Relaxed structures: Fm-3m NaCl(110) on I-42d CuGaS2(101)

3 cells of NaCl(110) on 2 of CuGaS2(101), with [001] along [010]; the film is strained by −0.4% and −4.4% in the plane and +1.6% along its normal. The learned potential PET-MAD placed the film on the substrate, for up to three pairs of terminations. DFT then relaxed up to 6 Å on each side of the interface, with the rest of the substrate held and the rest of the film rigid, and the same atoms of each slab alone.

The interface (30 Cl, 20 Cu, 20 Ga, 30 Na and 40 S atoms), relaxed in r2SCAN+rVV10:
140
Lattice="5.3055 0 0 0 11.7306 0 0 0 56" pbc="T T F"
S 3.659 1.563 6.521
S 1.006 7.428 6.521
Cu 5.232 0.267 7.076
Cu 2.58 6.132 7.076
Cu 5.001 2.854 7.728
Cu 2.348 8.719 7.728
S 4.074 4.95 8.027
S 1.421 10.816 8.027
Ga 2.738 0.956 8.479
Ga 0.085 6.821 8.479
S 1.361 2.685 9.184
S 4.013 8.55 9.184
Ga 2.645 4.486 9.773
Ga 5.298 10.351 9.773
S 3.971 0.38 10.358
S 1.318 6.245 10.358
Cu 0.001 2.138 10.935
Cu 2.654 8.004 10.935
S 3.982 3.899 11.535
S 1.329 9.764 11.535
Cu 0 5.665 12.126
Cu 2.653 11.53 12.126
S 1.326 1.565 12.716
S 3.979 7.43 12.716
Ga 2.653 3.332 13.309
Ga 0 9.197 13.309
S 1.324 5.098 13.901
S 3.977 10.964 13.901
Ga 0 0.999 14.492
Ga 2.653 6.865 14.492
S 3.979 2.767 15.086
S 1.326 8.632 15.086
Cu 0 4.532 15.675
Cu 2.653 10.397 15.675
S 1.329 0.433 16.267
S 3.982 6.298 16.267
Cu 2.653 2.199 16.858
Cu 0 8.065 16.858
S 1.326 3.964 17.447
S 3.979 9.83 17.447
Ga 2.653 5.732 18.041
Ga 0 11.597 18.041
S 3.977 1.633 18.633
S 1.324 7.498 18.633
Ga 0 3.399 19.224
Ga 2.653 9.264 19.224
S 3.979 5.166 19.818
S 1.326 11.032 19.818
Cu 2.653 1.066 20.407
Cu 0 6.931 20.407
S 1.329 2.832 20.998
S 3.982 8.698 20.998
Cu 2.653 4.599 21.59
Cu 0 10.464 21.59
S 3.979 0.499 22.179
S 1.326 6.364 22.179
Ga 0 2.266 22.773
Ga 2.653 8.131 22.773
S 3.977 4.032 23.364
S 1.324 9.898 23.364
Ga 2.647 11.667 23.948
Ga 0.006 5.799 23.968
S 1.33 1.703 24.558
S 3.969 7.558 24.552
Cu 5.284 9.331 25.112
Cu 2.67 3.466 25.16
S 1.328 5.226 25.743
S 3.994 11.116 25.706
Cu 0.043 1.103 26.359
Cu 2.663 6.989 26.355
S 1.339 8.795 26.849
S 4.039 2.897 26.907
Ga 2.688 10.556 27.483
Ga 5.301 4.736 27.551
S 1.332 0.559 28.176
S 3.92 6.411 28.159
Ga 2.579 2.41 28.536
Ga 5.157 8.24 28.504
S 1.311 4.082 29.284
S 3.994 10.032 29.252
Cl 1.23 7.954 30.268
Na 1.323 10.581 30.459
Cl 3.461 1.72 30.775
Na 0.755 2.201 31.248
Na 1.194 5.709 31.606
Cl 3.845 5.597 31.71
Cl 0.997 11.621 32.996
Na 3.655 11.668 33.334
Cl 1.07 3.631 33.517
Na 3.808 7.559 33.464
Na 3.713 3.82 33.571
Cl 1.152 7.65 33.659
Cl 3.738 9.73 35.327
Cl 3.717 1.741 35.392
Na 1.083 9.614 35.431
Na 1.063 1.76 35.47
Na 1.093 5.693 35.487
Cl 3.747 5.684 35.564
Cl 1.08 3.743 37.458
Na 3.733 3.743 37.458
Cl 1.08 7.653 37.458
Na 3.733 7.653 37.458
Cl 1.08 11.563 37.458
Na 3.733 11.563 37.458
Na 1.08 1.788 39.452
Cl 3.733 1.788 39.452
Na 1.08 5.698 39.452
Cl 3.733 5.698 39.452
Na 1.08 9.608 39.452
Cl 3.733 9.608 39.452
Cl 1.08 3.743 41.446
Na 3.733 3.743 41.446
Cl 1.08 7.653 41.446
Na 3.733 7.653 41.446
Cl 1.08 11.563 41.446
Na 3.733 11.563 41.446
Na 1.08 1.788 43.44
Cl 3.733 1.788 43.44
Na 1.08 5.698 43.44
Cl 3.733 5.698 43.44
Na 1.08 9.608 43.44
Cl 3.733 9.608 43.44
Na 3.733 3.744 45.397
Na 3.733 7.654 45.397
Na 3.733 11.564 45.397
Cl 1.08 3.742 45.452
Cl 1.08 7.652 45.452
Cl 1.08 11.562 45.452
Cl 3.732 1.788 47.383
Cl 3.732 5.698 47.383
Cl 3.732 9.608 47.383
Na 1.078 1.79 47.508
Na 1.078 5.7 47.508
Na 1.078 9.61 47.508
Na 3.729 3.74 49.234
Na 3.729 7.651 49.234
Na 3.729 11.561 49.234
Cl 1.079 3.742 49.462
Cl 1.079 7.653 49.462
Cl 1.079 11.563 49.462

The strained slab of Fm-3m NaCl(110) alone (30 Cl and 30 Na atoms), relaxed in r2SCAN+rVV10:
60
Lattice="5.3055 0 0 0 11.7306 0 0 0 32" pbc="T T F"
Cl 3.753 1.833 6.987
Cl 3.753 5.743 6.987
Cl 3.753 9.653 6.987
Na 1.098 1.834 7.213
Na 1.098 5.744 7.213
Na 1.098 9.654 7.213
Na 3.754 3.79 8.94
Na 3.754 7.7 8.94
Na 3.754 11.611 8.94
Cl 1.101 3.791 9.065
Cl 1.101 7.701 9.065
Cl 1.101 11.611 9.065
Na 1.102 1.837 11.049
Cl 3.755 1.834 10.998
Na 1.102 5.747 11.049
Cl 3.755 5.744 10.998
Na 1.102 9.657 11.049
Cl 3.755 9.654 10.998
Cl 1.103 3.791 13.008
Na 3.756 3.791 13.008
Cl 1.103 7.701 13.008
Na 3.756 7.701 13.008
Cl 1.103 11.611 13.008
Na 3.756 11.611 13.008
Na 1.103 1.836 15.002
Cl 3.756 1.836 15.002
Na 1.103 5.746 15.002
Cl 3.756 5.746 15.002
Na 1.103 9.656 15.002
Cl 3.756 9.656 15.002
Cl 1.103 3.791 16.997
Na 3.756 3.791 16.997
Cl 1.103 7.701 16.997
Na 3.756 7.701 16.997
Cl 1.103 11.611 16.997
Na 3.756 11.611 16.997
Na 1.103 1.836 18.991
Cl 3.756 1.836 18.991
Na 1.103 5.746 18.991
Cl 3.756 5.746 18.991
Na 1.103 9.656 18.991
Cl 3.756 9.656 18.991
Na 3.756 3.792 20.947
Na 3.756 7.702 20.947
Na 3.756 11.612 20.947
Cl 1.103 3.79 21.003
Cl 1.103 7.7 21.003
Cl 1.103 11.61 21.003
Cl 3.754 1.836 22.934
Cl 3.754 5.746 22.934
Cl 3.754 9.656 22.934
Na 1.101 1.838 23.059
Na 1.101 5.748 23.059
Na 1.101 9.658 23.059
Na 3.752 3.789 24.785
Na 3.752 7.699 24.785
Na 3.752 11.609 24.785
Cl 1.102 3.791 25.013
Cl 1.102 7.701 25.013
Cl 1.102 11.611 25.013

The interface (30 Cl, 20 Cu, 20 Ga, 30 Na and 40 S atoms), relaxed in r2SCAN+rVV10:
140
Lattice="5.3055 0 0 0 11.7306 0 0 0 56" pbc="T T F"
S 3.98 5.031 6.584
S 1.327 10.896 6.584
S 1.266 2.735 7.572
S 3.919 8.601 7.572
Ga 2.272 0.771 7.71
Ga 4.925 6.636 7.71
Ga 2.645 4.394 8.264
Ga 5.298 10.259 8.264
S 4.054 0.371 8.993
S 1.401 6.236 8.993
Cu 0.099 2.175 9.453
Cu 2.752 8.04 9.453
S 3.967 3.873 10.094
S 1.314 9.738 10.094
Cu 5.272 5.646 10.675
Cu 2.62 11.511 10.675
S 1.327 1.569 11.287
S 3.98 7.435 11.287
Ga 2.653 3.332 11.876
Ga 0 9.197 11.876
S 1.324 5.098 12.468
S 3.977 10.964 12.468
Ga 0 0.999 13.059
Ga 2.653 6.865 13.059
S 3.979 2.767 13.653
S 1.326 8.632 13.653
Cu 0 4.532 14.242
Cu 2.653 10.397 14.242
S 1.329 0.433 14.834
S 3.982 6.298 14.834
Cu 2.653 2.199 15.425
Cu 0 8.065 15.425
S 1.326 3.964 16.015
S 3.979 9.83 16.015
Ga 2.653 5.732 16.608
Ga 0 11.597 16.608
S 3.977 1.633 17.2
S 1.324 7.498 17.2
Ga 0 3.399 17.791
Ga 2.653 9.264 17.791
S 3.979 5.166 18.385
S 1.326 11.032 18.385
Cu 2.653 1.066 18.974
Cu 0 6.931 18.974
S 1.329 2.832 19.566
S 3.982 8.698 19.566
Cu 2.653 4.599 20.157
Cu 0 10.464 20.157
S 3.979 0.499 20.746
S 1.326 6.364 20.746
Ga 0 2.266 21.34
Ga 2.653 8.131 21.34
S 3.977 4.032 21.932
S 1.324 9.898 21.932
Ga 0 5.798 22.523
Ga 2.653 11.664 22.523
S 1.326 1.701 23.117
S 3.979 7.566 23.117
Cu 2.653 3.466 23.706
Cu 0 9.331 23.706
S 1.326 5.226 24.299
S 3.997 11.101 24.288
Cu 0.012 1.136 24.901
Cu 2.644 6.99 24.883
S 4.003 2.902 25.48
S 1.315 8.766 25.453
Ga 2.645 10.515 26.037
Ga 0.026 4.644 26.098
S 1.42 0.607 26.617
S 3.978 6.424 26.641
Ga 5.304 8.201 27.247
Ga 2.807 2.321 27.347
S 3.967 9.999 27.843
S 1.422 4.107 27.864
Cu 5.106 0.226 28.02
Cu 2.326 6.17 28.085
S 1.018 7.631 29.111
S 3.856 1.606 29.213
Cu 0.378 2.777 29.245
Cu 2.378 9.343 29.21
Cl 1.97 10.543 31.2
Na 4.616 10.73 31.247
Cl 1.4 2.789 31.408
Na 4.962 6.62 31.447
Na 4.044 2.883 31.701
Cl 2.326 6.418 31.696
Na 1.769 0.737 33.341
Na 2.062 8.567 33.325
Cl 4.714 8.701 33.292
Cl 4.424 0.757 33.377
Na 1.891 4.671 33.592
Cl 4.571 4.679 33.604
Cl 1.902 2.662 35.423
Na 4.581 6.711 35.418
Cl 1.915 10.545 35.376
Na 4.567 10.539 35.408
Na 4.556 2.699 35.482
Cl 1.928 6.685 35.477
Na 1.916 0.774 37.433
Cl 4.568 0.774 37.433
Na 1.916 4.684 37.433
Cl 4.568 4.684 37.433
Na 1.916 8.595 37.433
Cl 4.568 8.595 37.433
Cl 1.916 2.729 39.427
Na 4.568 2.729 39.427
Cl 1.916 6.64 39.427
Na 4.568 6.64 39.427
Cl 1.916 10.55 39.427
Na 4.568 10.55 39.427
Na 1.916 0.774 41.421
Cl 4.568 0.774 41.421
Na 1.916 4.684 41.421
Cl 4.568 4.684 41.421
Na 1.916 8.595 41.421
Cl 4.568 8.595 41.421
Cl 1.916 2.729 43.416
Na 4.568 2.729 43.416
Cl 1.916 6.64 43.416
Na 4.568 6.64 43.416
Cl 1.916 10.55 43.416
Na 4.568 10.55 43.416
Na 1.916 0.775 45.372
Cl 4.569 0.773 45.428
Na 1.916 4.686 45.372
Cl 4.569 4.684 45.428
Na 1.916 8.596 45.372
Cl 4.569 8.594 45.428
Cl 1.915 2.729 47.359
Cl 1.915 6.64 47.359
Cl 1.915 10.55 47.359
Na 4.566 2.732 47.484
Na 4.566 6.642 47.484
Na 4.566 10.552 47.484
Na 1.912 0.772 49.21
Na 1.912 4.683 49.21
Na 1.912 8.593 49.21
Cl 4.567 0.774 49.438
Cl 4.567 4.684 49.438
Cl 4.567 8.595 49.438
